Relaxed structures from a DFT study of SiHF2 adsorbed on Si-terminated CoSi2(111)

They can include metastable forms and reference structures, such as a clean host or a free molecule. Learned potentials proposed many of the starting structures, and made any amorphous part.

A slab (Co36F2HSi73), relaxed in rev-vdW-DF2 with the first 54 atoms held:
112
Lattice="11.3475 0 0 -5.6737 9.8272 0 0 0 27.5" pbc="T T F"
Si 0 2.184 6
Si 3.783 2.184 6
Si 7.565 2.184 6
Si -1.891 5.46 6
Si 1.891 5.46 6
Si 5.674 5.46 6
Si -3.782 8.735 6
Si 0 8.735 6
Si 3.783 8.735 6
Co 1.891 1.092 6.772
Co 5.674 1.092 6.772
Co 9.456 1.092 6.772
Co 0 4.368 6.772
Co 3.783 4.368 6.772
Co 7.565 4.368 6.772
Co -1.891 7.643 6.772
Co 1.891 7.643 6.772
Co 5.674 7.643 6.772
Si 0 0 7.544
Si 3.783 0 7.544
Si 7.565 0 7.544
Si -1.891 3.276 7.544
Si 1.891 3.276 7.544
Si 5.674 3.276 7.544
Si -3.783 6.552 7.544
Si 0 6.552 7.544
Si 3.783 6.552 7.544
Si 1.891 1.092 9.088
Si 5.674 1.092 9.088
Si 9.456 1.092 9.088
Si 0 4.368 9.088
Si 3.783 4.368 9.088
Si 7.565 4.368 9.088
Si -1.891 7.643 9.088
Si 1.891 7.643 9.088
Si 5.674 7.643 9.088
Co 0 0 9.861
Co 3.783 0 9.861
Co 7.565 0 9.861
Co -1.891 3.276 9.861
Co 1.891 3.276 9.861
Co 5.674 3.276 9.861
Co -3.783 6.552 9.861
Co 0 6.552 9.861
Co 3.783 6.552 9.861
Si 0 2.184 10.633
Si 3.783 2.184 10.633
Si 7.565 2.184 10.633
Si -1.891 5.46 10.633
Si 1.891 5.46 10.633
Si 5.674 5.46 10.633
Si -3.782 8.735 10.633
Si 0 8.735 10.633
Si 3.783 8.735 10.633
Si -1.857 3.257 12.188
Si 1.924 3.269 12.196
Si 5.708 3.257 12.189
Si -3.748 6.532 12.188
Si 0.035 6.534 12.192
Si 3.815 6.533 12.192
Si -5.651 9.801 12.197
Si -1.849 9.8 12.197
Si 1.924 9.805 12.192
Co 0.03 2.166 12.933
Co 3.813 2.165 12.93
Co 7.598 2.166 12.929
Co -1.859 5.442 12.93
Co 5.706 5.443 12.929
Co -3.752 8.715 12.934
Co 1.922 5.459 12.951
Co 0.044 8.709 12.953
Co 3.798 8.709 12.953
Si 1.916 1.077 13.707
Si 5.702 1.077 13.705
Si 9.481 1.076 13.712
Si 0.026 4.354 13.71
Si 3.809 4.355 13.705
Si 7.592 4.353 13.701
Si -1.864 7.626 13.711
Si 5.698 7.627 13.713
Si 1.916 7.628 13.781
Si 0.024 2.17 15.25
Si 3.808 2.168 15.246
Si 7.592 2.187 15.236
Si -1.878 5.437 15.239
Si 5.715 5.436 15.236
Si 1.915 5.46 15.271
Si -3.757 8.718 15.251
Si 0.036 8.712 15.272
Si 3.795 8.713 15.271
Co 1.915 1.078 16.008
Co 5.699 1.078 16.002
Co 9.478 1.073 16.015
Co 0.024 4.356 16.01
Co 3.806 4.354 16.001
Co 7.589 4.354 16.006
Co -1.864 7.627 16.012
Co 5.693 7.629 16.017
Co 1.914 7.629 16.223
Si 7.58 0.049 16.674
Si -1.873 3.266 16.704
Si 1.911 3.26 16.688
Si 5.693 3.265 16.697
Si -3.763 6.537 16.705
Si -0.025 6.513 16.689
Si 3.852 6.504 16.675
Si -5.648 9.82 16.689
Si -1.877 9.82 16.693
Si 2.004 7.691 18.544
F 1.977 6.216 19.22
F 0.719 8.416 19.218
H 3.191 8.369 19.15

A slab (Co36F2HSi73), relaxed in rev-vdW-DF2 with the first 54 atoms held:
112
Lattice="11.3475 0 0 -5.6737 9.8272 0 0 0 27.5" pbc="T T F"
Si 0 2.184 6
Si 3.783 2.184 6
Si 7.565 2.184 6
Si -1.891 5.46 6
Si 1.891 5.46 6
Si 5.674 5.46 6
Si -3.782 8.735 6
Si 0 8.735 6
Si 3.783 8.735 6
Co 1.891 1.092 6.772
Co 5.674 1.092 6.772
Co 9.456 1.092 6.772
Co 0 4.368 6.772
Co 3.783 4.368 6.772
Co 7.565 4.368 6.772
Co -1.891 7.643 6.772
Co 1.891 7.643 6.772
Co 5.674 7.643 6.772
Si 0 0 7.544
Si 3.783 0 7.544
Si 7.565 0 7.544
Si -1.891 3.276 7.544
Si 1.891 3.276 7.544
Si 5.674 3.276 7.544
Si -3.783 6.552 7.544
Si 0 6.552 7.544
Si 3.783 6.552 7.544
Si 1.891 1.092 9.088
Si 5.674 1.092 9.088
Si 9.456 1.092 9.088
Si 0 4.368 9.088
Si 3.783 4.368 9.088
Si 7.565 4.368 9.088
Si -1.891 7.643 9.088
Si 1.891 7.643 9.088
Si 5.674 7.643 9.088
Co 0 0 9.861
Co 3.783 0 9.861
Co 7.565 0 9.861
Co -1.891 3.276 9.861
Co 1.891 3.276 9.861
Co 5.674 3.276 9.861
Co -3.783 6.552 9.861
Co 0 6.552 9.861
Co 3.783 6.552 9.861
Si 0 2.184 10.633
Si 3.783 2.184 10.633
Si 7.565 2.184 10.633
Si -1.891 5.46 10.633
Si 1.891 5.46 10.633
Si 5.674 5.46 10.633
Si -3.782 8.735 10.633
Si 0 8.735 10.633
Si 3.783 8.735 10.633
Si -1.867 3.259 12.187
Si 1.92 3.259 12.188
Si 5.702 3.274 12.197
Si -3.758 6.538 12.183
Si 0.027 6.539 12.187
Si 3.815 6.537 12.192
Si -5.645 9.807 12.192
Si -1.875 9.804 12.197
Si 1.933 9.803 12.194
Co 0.024 2.17 12.928
Co 3.808 2.169 12.935
Co 7.591 2.164 12.929
Co -1.867 5.446 12.925
Co 1.915 5.446 12.928
Co 0.031 8.723 12.929
Co 5.7 5.463 12.963
Co -3.772 8.711 12.963
Co 3.824 8.712 12.954
Si 1.909 1.079 13.706
Si 5.694 1.08 13.707
Si 9.479 1.079 13.71
Si 0.022 4.355 13.695
Si 3.803 4.359 13.706
Si 7.589 4.359 13.696
Si -1.871 7.628 13.696
Si 1.914 7.63 13.71
Si 5.698 7.63 13.783
Si 0.016 2.188 15.234
Si 7.582 2.171 15.24
Si -1.843 5.432 15.225
Si 1.896 5.444 15.234
Si 0.02 8.727 15.241
Si 3.797 2.176 15.254
Si 5.695 5.465 15.287
Si -3.776 8.714 15.287
Si 3.809 8.72 15.267
Co 1.901 1.081 16.006
Co 5.69 1.083 16.013
Co 9.468 1.081 16.015
Co 0.021 4.356 16.006
Co 3.797 4.365 16.006
Co 7.588 4.357 15.987
Co -1.87 7.63 15.987
Co 1.907 7.64 16.015
Co 5.686 7.637 16.227
Si 0.001 0.064 16.677
Si -1.877 3.269 16.685
Si 1.905 3.268 16.7
Si 5.688 3.269 16.676
Si -3.673 6.488 16.725
Si 0.014 6.543 16.685
Si 3.728 6.519 16.677
Si -1.878 9.819 16.676
Si 1.894 9.826 16.694
H 7.547 6.562 18.385
Si 6.041 7.432 18.366
F 5.278 6.422 19.356
F -4.812 8.599 19.355

A slab (Co36F2HSi73), relaxed in rev-vdW-DF2 with the first 54 atoms held:
112
Lattice="11.3475 0 0 -5.6737 9.8272 0 0 0 27.5" pbc="T T F"
Si 0 2.184 6
Si 3.783 2.184 6
Si 7.565 2.184 6
Si -1.891 5.46 6
Si 1.891 5.46 6
Si 5.674 5.46 6
Si -3.782 8.735 6
Si 0 8.735 6
Si 3.783 8.735 6
Co 1.891 1.092 6.772
Co 5.674 1.092 6.772
Co 9.456 1.092 6.772
Co 0 4.368 6.772
Co 3.783 4.368 6.772
Co 7.565 4.368 6.772
Co -1.891 7.643 6.772
Co 1.891 7.643 6.772
Co 5.674 7.643 6.772
Si 0 0 7.544
Si 3.783 0 7.544
Si 7.565 0 7.544
Si -1.891 3.276 7.544
Si 1.891 3.276 7.544
Si 5.674 3.276 7.544
Si -3.783 6.552 7.544
Si 0 6.552 7.544
Si 3.783 6.552 7.544
Si 1.891 1.092 9.088
Si 5.674 1.092 9.088
Si 9.456 1.092 9.088
Si 0 4.368 9.088
Si 3.783 4.368 9.088
Si 7.565 4.368 9.088
Si -1.891 7.643 9.088
Si 1.891 7.643 9.088
Si 5.674 7.643 9.088
Co 0 0 9.861
Co 3.783 0 9.861
Co 7.565 0 9.861
Co -1.891 3.276 9.861
Co 1.891 3.276 9.861
Co 5.674 3.276 9.861
Co -3.783 6.552 9.861
Co 0 6.552 9.861
Co 3.783 6.552 9.861
Si 0 2.184 10.633
Si 3.783 2.184 10.633
Si 7.565 2.184 10.633
Si -1.891 5.46 10.633
Si 1.891 5.46 10.633
Si 5.674 5.46 10.633
Si -3.782 8.735 10.633
Si 0 8.735 10.633
Si 3.783 8.735 10.633
Si -1.858 3.257 12.188
Si 1.924 3.257 12.188
Si 5.705 3.268 12.196
Si -3.751 6.533 12.192
Si 0.033 6.532 12.188
Si 3.816 6.535 12.191
Si -5.642 9.805 12.192
Si -1.87 9.801 12.197
Si 1.932 9.801 12.197
Co 0.031 2.166 12.929
Co 3.811 2.166 12.933
Co 7.594 2.165 12.93
Co -1.861 5.443 12.929
Co 1.922 5.442 12.93
Co 0.029 8.716 12.934
Co 5.703 5.459 12.951
Co -3.768 8.709 12.953
Co 3.825 8.71 12.953
Si 1.915 1.076 13.712
Si 5.697 1.077 13.706
Si 9.483 1.077 13.705
Si 0.026 4.353 13.7
Si 3.807 4.354 13.709
Si 7.59 4.355 13.705
Si -1.869 7.627 13.713
Si 1.917 7.627 13.711
Si 5.697 7.628 13.781
Si 0.025 2.187 15.236
Si 3.804 2.17 15.25
Si 7.589 2.168 15.246
Si -1.852 5.436 15.236
Si 1.902 5.437 15.238
Si 5.696 5.46 15.271
Si -3.773 8.713 15.271
Si 0.024 8.718 15.251
Si 3.817 8.712 15.272
Co 1.911 1.074 16.015
Co 5.696 1.078 16.008
Co 9.479 1.078 16.003
Co 0.022 4.354 16.006
Co 3.805 4.357 16.01
Co 7.587 4.354 16.001
Co -1.874 7.629 16.016
Co 1.916 7.627 16.012
Co 5.694 7.628 16.222
Si 0.013 0.048 16.675
Si -1.874 3.266 16.697
Si 1.907 3.266 16.703
Si 5.692 3.26 16.688
Si -3.715 6.505 16.674
Si 0.017 6.538 16.704
Si 3.755 6.513 16.688
Si -1.868 9.82 16.689
Si 1.904 9.82 16.693
Si 5.781 7.683 18.544
F 5.755 6.206 19.216
H -4.383 8.362 19.155
F 4.493 8.404 19.218

A slab (Co36F2HSi73), relaxed in rev-vdW-DF2 with the first 54 atoms held:
112
Lattice="11.3475 0 0 -5.6737 9.8272 0 0 0 27.5" pbc="T T F"
Si 0 2.184 6
Si 3.783 2.184 6
Si 7.565 2.184 6
Si -1.891 5.46 6
Si 1.891 5.46 6
Si 5.674 5.46 6
Si -3.782 8.735 6
Si 0 8.735 6
Si 3.783 8.735 6
Co 1.891 1.092 6.772
Co 5.674 1.092 6.772
Co 9.456 1.092 6.772
Co 0 4.368 6.772
Co 3.783 4.368 6.772
Co 7.565 4.368 6.772
Co -1.891 7.643 6.772
Co 1.891 7.643 6.772
Co 5.674 7.643 6.772
Si 0 0 7.544
Si 3.783 0 7.544
Si 7.565 0 7.544
Si -1.891 3.276 7.544
Si 1.891 3.276 7.544
Si 5.674 3.276 7.544
Si -3.783 6.552 7.544
Si 0 6.552 7.544
Si 3.783 6.552 7.544
Si 1.891 1.092 9.088
Si 5.674 1.092 9.088
Si 9.456 1.092 9.088
Si 0 4.368 9.088
Si 3.783 4.368 9.088
Si 7.565 4.368 9.088
Si -1.891 7.643 9.088
Si 1.891 7.643 9.088
Si 5.674 7.643 9.088
Co 0 0 9.861
Co 3.783 0 9.861
Co 7.565 0 9.861
Co -1.891 3.276 9.861
Co 1.891 3.276 9.861
Co 5.674 3.276 9.861
Co -3.783 6.552 9.861
Co 0 6.552 9.861
Co 3.783 6.552 9.861
Si 0 2.184 10.633
Si 3.783 2.184 10.633
Si 7.565 2.184 10.633
Si -1.891 5.46 10.633
Si 1.891 5.46 10.633
Si 5.674 5.46 10.633
Si -3.782 8.735 10.633
Si 0 8.735 10.633
Si 3.783 8.735 10.633
Si -1.86 3.256 12.193
Si 1.924 3.256 12.188
Si 5.709 3.256 12.193
Si -3.751 6.532 12.189
Si 0.03 6.532 12.193
Si 3.816 6.534 12.194
Si -5.643 9.807 12.193
Si -1.858 9.806 12.192
Si 1.922 9.808 12.178
Co 0.034 2.17 12.93
Co 3.808 2.169 12.928
Co 7.595 2.166 12.95
Co -1.866 5.442 12.945
Co 1.92 5.437 12.928
Co 5.706 5.442 12.945
Co -3.754 8.716 12.943
Co 0.028 8.716 12.95
Co 3.811 8.718 12.95
Si 1.916 1.077 13.708
Si 5.692 1.08 13.694
Si 9.486 1.081 13.696
Si 0.024 4.354 13.71
Si 3.806 4.353 13.708
Si 7.588 4.353 13.716
Si -1.87 7.628 13.713
Si 1.915 7.623 13.696
Si 5.699 7.628 13.711
Si 0.035 2.177 15.241
Si 3.795 2.177 15.242
Si 1.915 5.436 15.24
Si 7.589 2.162 15.271
Si -1.866 5.443 15.262
Si 5.696 5.442 15.263
Si -3.759 8.723 15.26
Si 0.021 8.72 15.271
Si 3.808 8.721 15.272
Co 1.913 1.085 16.013
Co 5.674 1.089 15.979
Co 9.5 1.09 15.982
Co 7.587 4.347 16.025
Co 0.028 4.354 16.015
Co 3.798 4.354 16.012
Co -1.871 7.629 16.02
Co 1.912 7.611 15.982
Co 5.695 7.629 16.017
Si -1.86 3.266 16.676
Si 1.907 3.267 16.705
Si 5.677 3.265 16.677
Si -3.767 6.54 16.688
Si 0.021 6.536 16.68
Si 3.794 6.536 16.679
Si -5.649 9.821 16.677
Si -1.883 9.821 16.677
Si 1.909 9.807 16.658
Si 7.591 0.362 18.963
H 7.595 1.807 19.32
F 0.635 9.504 19.647
F 3.197 9.498 19.643
